Relaxed surfaces of CuTeSrBaScO3 (P4/nmm)

Miller indices refer to the conventional cell with roughly a = 4.2 Å, c = 16.4 Å. A slab's termination, or an adsorbate's site, needn't be the most stable one. Unless it was free, the lattice is the bulk crystal's, which may come from another functional.

A (001) slab (2 Ba, 2 Cu, 6 O, 2 Sc, 2 Sr and 2 Te atoms), relaxed in r2SCAN+rVV10:
16
Lattice="4.1542 0 0 0 4.1542 0 0 0 29.9273" pbc="T T F"
O 1.039 1.039 7.92
Ba 3.116 3.116 8.106
Sc 1.039 1.039 9.869
O 3.116 1.039 10.17
O 1.039 3.116 10.17
Sr 3.116 3.116 11.703
Te 1.039 1.039 13.345
Cu 3.116 1.039 14.964
Cu 1.039 3.116 14.964
Te 3.116 3.116 16.582
Sr 1.039 1.039 18.224
O 3.116 1.039 19.757
O 1.039 3.116 19.757
Sc 3.116 3.116 20.058
Ba 1.039 1.039 21.822
O 3.116 3.116 22.008

A (102) slab (6 Ba, 6 Cu, 18 O, 6 Sc, 6 Sr and 6 Te atoms), relaxed in r2SCAN+rVV10 with the first 22 atoms held:
48
Lattice="4.1542 0 0 0 18.506 0 0 0 28.216" pbc="T T F"
Sc 1.039 2.204 11.747
Sr 1.039 11.397 11.717
O 3.116 7.065 11.865
O 1.039 3.98 12.639
Sc 3.116 8.842 12.757
Sr 3.116 18.155 12.787
O 1.039 9.11 12.892
Cu 3.116 14.31 13.18
O 1.039 1.003 13.468
Ba 1.039 6.319 13.814
Te 1.039 15.751 13.904
Te 3.116 11.936 14.312
Ba 3.116 2.862 14.402
O 3.116 8.177 14.748
Cu 1.039 13.377 15.036
O 3.116 0.071 15.324
Sr 1.039 9.532 15.429
Sc 1.039 0.338 15.459
O 3.116 5.2 15.577
O 1.039 2.115 16.351
Sc 3.116 6.977 16.469
Sr 3.116 16.29 16.499
O 3.116 3.814 7.941
Sc 1.039 4.208 8.244
Sr 3.116 1.589 9.121
O 1.039 5.764 9.351
O 1.039 2.838 9.702
Te 1.039 17.666 9.985
Ba 1.039 8.182 10.236
Cu 3.116 16.206 10.194
Te 3.116 13.725 10.48
Ba 3.116 4.77 10.786
O 3.116 9.872 10.988
Cu 1.039 15.072 11.372
O 3.116 1.966 11.594
O 1.039 7.214 16.622
Cu 3.116 12.614 16.844
O 1.039 17.815 17.228
Ba 1.039 4.41 17.43
Te 1.039 13.962 17.736
Ba 3.116 0.999 17.98
Cu 1.039 11.48 18.022
Te 3.116 10.02 18.231
O 3.116 6.342 18.514
O 3.116 3.416 18.865
Sr 1.039 7.592 19.095
Sc 3.116 4.972 19.972
O 1.039 5.367 20.275

A (103) slab (8 Ba, 8 Cu, 24 O, 8 Sc, 8 Sr and 8 Te atoms), relaxed in r2SCAN+rVV10 with the first 24 atoms held:
64
Lattice="4.1542 0 0 0 20.7065 0 0 0 29.0289" pbc="T T F"
Sr 3.116 16.434 12.329
O 3.116 6.266 12.47
Te 3.116 10.042 12.714
O 3.116 3.189 12.751
O 1.039 0.015 12.96
Te 1.039 13.869 12.997
O 1.039 17.644 13.242
Sr 1.039 7.477 13.382
Cu 1.039 11.33 13.685
Sc 3.116 4.777 13.948
O 1.039 5.016 14.128
Ba 1.039 2.105 14.535
Ba 3.116 19.306 14.494
O 3.116 16.394 14.901
Sc 1.039 16.633 15.081
Cu 3.116 10.08 15.344
Sr 3.116 13.933 15.647
O 3.116 3.766 15.787
Te 3.116 7.542 16.032
O 3.116 0.689 16.069
Te 1.039 11.368 16.315
O 1.039 18.221 16.278
O 1.039 15.144 16.559
Sr 1.039 4.977 16.699
O 3.116 0.587 8.259
Ba 1.039 7.036 8.266
Sc 1.039 0.922 8.646
O 3.116 8.689 9.103
Te 3.116 12.497 9.09
Sr 3.116 18.937 9.085
O 3.116 5.828 9.442
Cu 3.116 14.961 9.437
Te 1.039 16.41 9.503
O 1.039 20.038 9.855
O 1.039 2.245 10.005
Sr 1.039 10.079 10.031
Cu 1.039 13.653 10.349
Sc 3.116 7.369 10.705
O 1.039 7.576 10.813
Ba 1.039 4.546 11.138
Ba 3.116 1.12 11.269
O 3.116 18.899 11.584
Cu 3.116 12.712 11.713
Sc 1.039 19.112 11.785
Sc 3.116 2.298 17.244
Cu 1.039 8.698 17.316
O 1.039 2.512 17.445
Ba 1.039 20.291 17.759
Ba 3.116 16.865 17.891
O 3.116 13.835 18.216
Sc 1.039 14.041 18.323
Cu 3.116 7.757 18.68
Sr 3.116 11.331 18.998
O 3.116 19.166 19.024
O 3.116 1.372 19.174
Te 3.116 5 19.526
Cu 1.039 6.449 19.592
O 1.039 15.582 19.587
Sr 1.039 2.473 19.943
Te 1.039 8.914 19.938
O 1.039 12.721 19.925
Sc 3.116 20.489 20.383
O 1.039 0.117 20.77
Ba 3.116 14.375 20.763

A (203) slab (12 Ba, 12 Cu, 36 O, 12 Sc, 12 Sr and 12 Te atoms), relaxed in r2SCAN+rVV10 with the first 40 atoms held:
96
Lattice="4.1542 0 0 0 35.3423 0 0 0 29.0506" pbc="T T F"
O 1.039 1.905 12.322
O 3.116 19.576 12.322
Sc 1.039 19.857 12.428
Cu 1.039 14.375 12.582
Cu 3.116 32.046 12.582
Sc 3.116 26.565 12.736
O 3.116 9.174 12.841
O 1.039 26.845 12.841
Ba 3.116 3.852 13.055
O 1.039 21.718 13.129
Te 1.039 33.556 13.15
Sr 1.039 10.592 13.376
Sr 3.116 17.425 13.731
O 3.116 6.3 13.978
Te 3.116 29.805 13.957
Ba 1.039 24.166 14.051
O 3.116 1.173 14.266
O 1.039 18.844 14.266
Sc 1.039 1.453 14.371
Cu 3.116 13.643 14.525
Cu 1.039 31.314 14.525
Sc 3.116 8.161 14.679
O 1.039 8.441 14.785
O 3.116 26.113 14.785
Ba 3.116 20.79 14.999
O 1.039 3.314 15.072
Te 1.039 15.152 15.094
Sr 1.039 27.531 15.32
Sr 3.116 34.364 15.675
Te 3.116 11.401 15.9
O 3.116 23.239 15.922
Ba 1.039 5.762 15.995
O 1.039 0.44 16.209
O 3.116 18.111 16.209
Sc 1.039 18.392 16.315
Cu 1.039 12.91 16.469
Cu 3.116 30.581 16.469
Sc 3.116 25.1 16.623
O 3.116 7.709 16.729
O 1.039 25.38 16.729
Sr 3.116 2.043 8.038
O 1.039 3.368 8.423
O 3.116 21.071 8.474
Sc 1.039 21.495 8.74
Te 1.039 35.036 9.035
Ba 3.116 5.331 9.387
Cu 3.116 33.609 9.408
O 1.039 23.156 9.681
Sr 3.116 18.985 9.881
Te 3.116 31.174 9.937
O 1.039 20.285 10.332
Ba 1.039 25.644 10.307
O 3.116 2.633 10.374
O 3.116 7.523 10.432
Sc 1.039 2.868 10.47
Cu 1.039 32.589 10.728
O 3.116 27.374 10.848
Sc 3.116 9.451 10.866
O 1.039 9.719 10.951
Te 1.039 16.679 10.957
O 1.039 4.751 11.113
Ba 3.116 22.311 11.219
Cu 3.116 15.263 11.295
Sr 1.039 29.007 11.402
Sr 3.116 0.456 11.799
Te 3.116 12.846 11.921
Ba 1.039 7.216 12.144
O 3.116 24.68 12.105
Ba 3.116 2.399 16.907
O 1.039 20.277 16.945
Te 1.039 32.11 17.13
Sr 1.039 9.158 17.251
Sr 3.116 15.95 17.648
Ba 1.039 22.645 17.831
Cu 1.039 29.694 17.755
O 3.116 4.864 17.938
Te 3.116 28.278 18.093
O 3.116 35.238 18.1
Sc 1.039 0.163 18.184
O 1.039 17.583 18.203
Cu 3.116 12.368 18.322
O 1.039 2.091 18.618
Sc 3.116 6.746 18.58
O 1.039 6.982 18.676
Ba 3.116 19.312 18.744
O 3.116 24.672 18.719
Te 1.039 13.783 19.114
Sr 1.039 25.972 19.17
O 3.116 21.8 19.37
Cu 1.039 11.348 19.643
Ba 1.039 4.284 19.664
Te 3.116 9.92 20.016
Sc 3.116 23.461 20.311
O 3.116 6.246 20.628
O 1.039 23.886 20.576
Sr 1.039 7.571 21.012

A (001) slab (4 Ba, 4 Cu, 12 O, 4 Sc, 4 Sr and 4 Te atoms), relaxed in r2SCAN+rVV10 with the first 18 atoms held:
32
Lattice="4.1542 0 0 0 4.1542 0 0 0 46.4634" pbc="T T F"
Cu 3.116 1.039 14.964
Cu 1.039 3.116 14.964
Te 3.116 3.116 16.577
Sr 1.039 1.039 18.223
O 3.116 1.039 19.739
O 1.039 3.116 19.739
Sc 3.116 3.116 20.039
Ba 1.039 1.039 21.819
O 3.116 3.116 22.027
O 1.039 1.039 24.436
Ba 3.116 3.116 24.644
Sc 1.039 1.039 26.425
O 3.116 1.039 26.724
O 1.039 3.116 26.724
Sr 3.116 3.116 28.24
Te 1.039 1.039 29.887
Cu 3.116 1.039 31.5
Cu 1.039 3.116 31.5
O 1.039 1.039 7.92
Ba 3.116 3.116 8.106
Sc 1.039 1.039 9.869
O 3.116 1.039 10.17
O 1.039 3.116 10.17
Sr 3.116 3.116 11.703
Te 1.039 1.039 13.345
Te 3.116 3.116 33.118
Sr 1.039 1.039 34.76
O 3.116 1.039 36.293
O 1.039 3.116 36.293
Sc 3.116 3.116 36.595
Ba 1.039 1.039 38.358
O 3.116 3.116 38.544
